Relaxed surfaces of ZnSiCu2Te4 (I-42m)

Miller indices refer to the conventional cell with roughly a = 6.0 Å, c = 11.8 Å. A slab's termination, or an adsorbate's site, needn't be the most stable one. Unless it was free, the lattice is the bulk crystal's, which may come from another functional.

A (001) slab (6 Cu, 3 Si, 12 Te and 3 Zn atoms), relaxed in r2SCAN:
24
Lattice="5.9801 0 0 0 5.9801 0 0 0 32.1041" pbc="T T F"
Cu 0 2.99 8.311
Te 4.215 1.393 8.527
Te 1.765 4.587 8.527
Zn 0 0 10.046
Si 2.99 2.99 10.12
Te 1.518 1.554 11.649
Te 4.462 4.426 11.649
Cu 2.99 0 13.053
Cu 0 2.99 13.103
Te 4.527 1.44 14.511
Te 1.453 4.54 14.511
Si 0 0 16.052
Zn 2.99 2.99 16.052
Te 1.453 1.44 17.593
Te 4.527 4.54 17.593
Cu 0 2.99 19.001
Cu 2.99 0 19.051
Te 4.462 1.554 20.455
Te 1.518 4.426 20.455
Si 2.99 2.99 21.984
Zn 0 0 22.058
Te 1.765 1.393 23.577
Te 4.215 4.587 23.577
Cu 0 2.99 23.793

A (001) slab (6 Cu, 3 Si, 12 Te and 3 Zn atoms), relaxed in r2SCAN with the first 12 atoms held:
24
Lattice="5.9801 0 0 0 5.9801 0 0 0 30.6708" pbc="T T F"
Te 1.446 1.446 11.645
Te 4.534 4.534 11.645
Cu 2.99 0 13.078
Cu 0 2.99 13.078
Te 4.436 1.544 14.511
Te 1.544 4.436 14.511
Zn 0 0 16.052
Si 2.99 2.99 16.052
Te 1.544 1.544 17.593
Te 4.436 4.436 17.593
Cu 2.99 0 19.026
Cu 0 2.99 19.026
Cu 2.99 0 7.4
Cu 0 2.99 7.4
Te 4.416 1.564 8.446
Te 1.564 4.416 8.446
Si 0 0 10.033
Zn 2.99 2.99 10.199
Te 4.532 1.448 20.436
Te 1.448 4.532 20.436
Si 0 0 22.02
Zn 2.99 2.99 22.066
Te 1.418 1.418 23.525
Te 4.562 4.562 23.525

A (102) slab (10 Cu, 5 Si, 20 Te and 5 Zn atoms), relaxed in r2SCAN:
40
Lattice="5.9801 0 0 0 16.8689 0 0 0 22.8397" pbc="T T F"
Te 1.456 4.286 6.775
Te 1.589 12.601 7.031
Te 1.495 8.49 7.104
Te 1.36 16.821 7.168
Zn 2.588 2.243 7.73
Cu 2.542 6.297 7.751
Cu 2.635 14.746 7.8
Si 2.627 10.55 7.87
Cu 0.329 4.189 9.059
Cu 0.221 12.607 9.235
Te 4.693 2.142 9.346
Te 4.534 6.123 9.278
Te 4.646 14.668 9.262
Si 0.04 16.83 9.309
Zn 0.076 8.253 9.376
Te 4.584 10.573 9.39
Cu 3.095 2.099 11.339
Te 1.631 4.197 11.309
Te 1.553 0.03 11.4
Si 3.139 6.269 11.42
Te 1.553 12.508 11.44
Zn 3.081 14.704 11.42
Te 1.631 8.341 11.53
Cu 3.095 10.44 11.5
Te 4.584 1.966 13.449
Zn 0.076 4.286 13.463
Te 4.693 10.397 13.494
Si 0.04 12.577 13.531
Te 4.534 6.416 13.562
Te 4.646 14.74 13.577
Cu 0.221 16.801 13.604
Cu 0.329 8.35 13.78
Si 2.627 1.989 14.969
Cu 2.635 14.661 15.04
Cu 2.542 6.242 15.088
Zn 2.588 10.296 15.11
Te 1.495 4.048 15.735
Te 1.36 12.587 15.671
Te 1.589 16.806 15.809
Te 1.456 8.252 16.065

A (101) slab (12 Cu, 6 Si, 24 Te and 6 Zn atoms), relaxed in r2SCAN with the first 22 atoms held:
48
Lattice="7.2979 0 0 -2.3977 10.9102 0 0 0 30.2889" pbc="T T F"
Te 0.071 1.661 11.785
Te 2.521 7.116 11.785
Zn 4.848 1.1 12.473
Zn 0 6.556 12.473
Te 3.592 3.357 13.161
Te -1.256 8.812 13.161
Cu 1.199 2.739 13.809
Cu 3.649 8.194 13.809
Te -0.009 4.867 14.545
Te 2.441 10.322 14.545
Si 4.848 4.378 15.144
Si 0 9.833 15.144
Te 1.142 1.072 15.744
Te 3.592 6.527 15.744
Cu 6.047 0.562 16.48
Cu 1.199 6.017 16.48
Te 4.919 2.761 17.128
Te 0.071 8.216 17.128
Zn 2.398 2.201 17.816
Zn 4.848 7.656 17.816
Te 1.142 4.457 18.503
Te 3.592 9.913 18.503
Te 1.374 7.936 7.621
Te 6.136 2.691 7.701
Zn 5.983 0.35 8.634
Cu -0.609 7.226 8.883
Cu 4.046 1.901 8.99
Te 2.437 3.851 9.022
Te 4.841 9.11 9.115
Si 2.394 8.61 9.736
Si 0.116 3.357 9.83
Te 6.028 5.442 10.47
Te 1.185 10.833 10.452
Cu 3.575 4.874 11.064
Cu -1.312 10.33 11.069
Cu 6.066 3.784 19.198
Cu 1.236 9.148 19.314
Te 4.714 5.937 19.812
Te 2.473 0.511 19.851
Si -0.006 0.278 20.451
Si 2.294 5.317 20.599
Zn 3.137 8.658 21.047
Cu 3.643 2.177 21.301
Te 6.127 2.321 21.269
Te 0.923 7.408 21.261
Cu 5.587 7.706 21.285
Te 2.503 3.981 22.603
Te 4.893 9.73 22.556

A (103) slab (8 Cu, 4 Si, 16 Te and 4 Zn atoms), relaxed in r2SCAN with the first 12 atoms held:
32
Lattice="5.9801 0 0 -2.99 10.763 0 0 0 27.138" pbc="T T F"
Zn 2.99 0.795 11.261
Te 1.446 2.933 11.692
Cu 2.99 4.931 12.087
Te 1.544 7.01 12.428
Si 2.99 9.066 12.913
Te 4.534 0.36 13.398
Cu 0 2.439 13.74
Te 4.436 4.436 14.135
Zn 0 6.574 14.566
Te -1.544 8.713 14.997
Cu 0 10.71 15.392
Te 1.544 2.026 15.733
Te 1.103 3.777 7.444
Te 1.279 7.948 7.948
Cu 2.853 2.241 8.036
Zn 2.462 5.802 8.543
Te 4.638 1.086 9.165
Cu 2.638 9.479 9.282
Si -0.076 3.278 9.645
Te -1.43 5.398 10.12
Cu 0.253 7.427 10.232
Te -1.451 9.344 10.874
Si 3.008 4.061 16.235
Te 1.603 6.163 16.674
Cu 3.127 8.186 17.164
Te 1.495 10.188 17.414
Zn -0.053 1.733 17.875
Cu -0.386 5.825 18.114
Te 4.269 3.711 18.397
Si -0.506 9.937 18.873
Te -1.47 7.732 19.302
Te 1.435 1.049 19.966
